Relaxed surfaces of Hf3CN4Sc2 (I4/mmm)

Miller indices refer to the conventional cell with roughly a = 3.2 Å, c = 22.7 Å. A slab's termination, or an adsorbate's site, needn't be the most stable one. Unless it was free, the lattice is the bulk crystal's, which may come from another functional.

A (001) slab (1 C, 3 Hf, 4 N and 2 Sc atoms), relaxed in r2SCAN:
10
Lattice="3.2109 0 0 0 3.2109 0 0 0 24.1219" pbc="T T F"
Sc 0 0 7.57
N 1.605 1.605 7.562
N 0 0 9.717
Hf 1.605 1.605 9.794
Hf 0 0 12.061
C 1.605 1.605 12.061
Hf 1.605 1.605 14.328
N 0 0 14.405
Sc 0 0 16.552
N 1.605 1.605 16.56

A (001) slab with H added as an adsorbate (4 C, 1 H, 12 Hf, 16 N and 8 Sc atoms), relaxed in r2SCAN with the first 24 atoms held:
41
Lattice="6.4218 0 0 0 6.4218 0 0 0 24.1219" pbc="T T F"
Sc 0 0 6.32
Sc 3.211 0 6.32
N 1.605 1.605 6.312
N 4.816 1.605 6.312
Sc 0 3.211 6.32
Sc 3.211 3.211 6.32
N 1.605 4.816 6.312
N 4.816 4.816 6.312
N 0 0 8.467
N 3.211 0 8.467
Hf 1.605 1.605 8.544
Hf 4.816 1.605 8.544
N 0 3.211 8.467
N 3.211 3.211 8.467
Hf 1.605 4.816 8.544
Hf 4.816 4.816 8.544
Hf 0 0 10.811
Hf 3.211 0 10.811
C 1.605 1.605 10.811
C 4.816 1.605 10.811
Hf 0 3.211 10.811
Hf 3.211 3.211 10.811
C 1.605 4.816 10.811
C 4.816 4.816 10.811
N 0 0 13.122
Hf 1.591 1.591 13.112
Hf 4.83 1.591 13.112
N 3.211 3.211 13.139
Hf 1.591 4.83 13.112
Hf 4.83 4.83 13.112
N 3.211 0 13.162
N 0 3.211 13.162
N 1.623 1.623 15.275
N 4.799 1.623 15.275
Sc 3.211 3.211 15.313
N 1.623 4.799 15.275
N 4.799 4.799 15.275
Sc 3.211 0 15.35
Sc 0 3.211 15.35
Sc 0 0 15.573
H 0 0 17.452

A (001) slab with H added as an adsorbate (4 C, 1 H, 12 Hf, 16 N and 8 Sc atoms), relaxed in r2SCAN with the first 24 atoms held:
41
Lattice="6.4218 0 0 0 6.4218 0 0 0 24.1219" pbc="T T F"
Sc 0 0 6.32
Sc 3.211 0 6.32
N 1.605 1.605 6.312
N 4.816 1.605 6.312
Sc 0 3.211 6.32
Sc 3.211 3.211 6.32
N 1.605 4.816 6.312
N 4.816 4.816 6.312
N 0 0 8.467
N 3.211 0 8.467
Hf 1.605 1.605 8.544
Hf 4.816 1.605 8.544
N 0 3.211 8.467
N 3.211 3.211 8.467
Hf 1.605 4.816 8.544
Hf 4.816 4.816 8.544
Hf 0 0 10.811
Hf 3.211 0 10.811
C 1.605 1.605 10.811
C 4.816 1.605 10.811
Hf 0 3.211 10.811
Hf 3.211 3.211 10.811
C 1.605 4.816 10.811
C 4.816 4.816 10.811
N 3.211 0.012 13.136
Hf 1.58 1.605 13.124
Hf 4.841 1.605 13.124
N 3.211 3.199 13.136
Hf 1.592 4.816 13.1
Hf 4.83 4.816 13.1
N 0 3.212 13.17
N 0 6.421 13.17
N 1.691 4.816 15.214
N 4.73 4.816 15.214
N 1.598 1.605 15.323
N 4.824 1.605 15.323
Sc 3.211 3.221 15.299
Sc 3.211 6.412 15.299
Sc 0 3.287 15.494
Sc 0 6.346 15.494
H 0 4.816 17.004
